Relaxed surfaces of Sc4AsSe4 (I4/m)

Miller indices refer to the conventional cell with roughly a = 8.6 Å, c = 5.5 Å. A slab's termination, or an adsorbate's site, needn't be the most stable one. Unless it was free, the lattice is the bulk crystal's, which may come from another functional.

A (001) slab with N added as an adsorbate (3 As, 1 N, 12 Sc and 12 Se atoms), relaxed in RPBE with the first 18 atoms held:
28
Lattice="8.7055 0 0 0 8.7055 0 0 0 20.4557" pbc="T T F"
As 0 0 5.854
Se 5.228 1.648 6.149
Se 1.648 3.478 6.149
Se 7.057 5.228 6.149
Se 3.478 7.057 6.149
Sc 2.519 0.871 6.351
Sc 7.835 2.519 6.351
Sc 0.871 6.187 6.351
Sc 6.187 7.835 6.351
Se 2.575 0.854 8.978
Sc 5.164 1.844 8.978
Se 7.852 2.575 8.978
Sc 1.844 3.542 8.978
As 4.353 4.353 8.978
Sc 6.861 5.164 8.978
Se 0.854 6.131 8.978
Sc 3.542 6.861 8.978
Se 6.131 7.852 8.978
Sc 2.723 0.938 11.625
Sc 7.844 2.671 11.606
Se 6.872 5.087 11.665
Se 5.328 1.625 11.806
Se 1.679 3.532 11.786
Sc 0.742 6.256 11.758
Se 3.455 7.082 11.772
Sc 6.37 7.804 11.765
As 0.282 0.492 12.607
N 8.144 7.487 12.621

A (001) slab (3 As, 12 Sc and 12 Se atoms), relaxed in RPBE with the first 18 atoms held:
27
Lattice="8.7055 0 0 0 8.7055 0 0 0 20.4557" pbc="T T F"
As 0 0 5.854
Se 5.228 1.648 6.149
Se 1.648 3.478 6.149
Se 7.057 5.228 6.149
Se 3.478 7.057 6.149
Sc 2.519 0.871 6.351
Sc 7.835 2.519 6.351
Sc 0.871 6.187 6.351
Sc 6.187 7.835 6.351
Se 2.575 0.854 8.978
Sc 5.164 1.844 8.978
Se 7.852 2.575 8.978
Sc 1.844 3.542 8.978
As 4.353 4.353 8.978
Sc 6.861 5.164 8.978
Se 0.854 6.131 8.978
Sc 3.542 6.861 8.978
Se 6.131 7.852 8.978
Sc 2.518 0.869 11.606
Sc 7.835 2.519 11.606
Sc 0.869 6.186 11.606
Sc 6.185 7.835 11.606
Se 5.226 1.648 11.808
Se 1.648 3.478 11.808
Se 7.056 5.226 11.808
Se 3.478 7.056 11.809
As 8.704 8.704 12.115
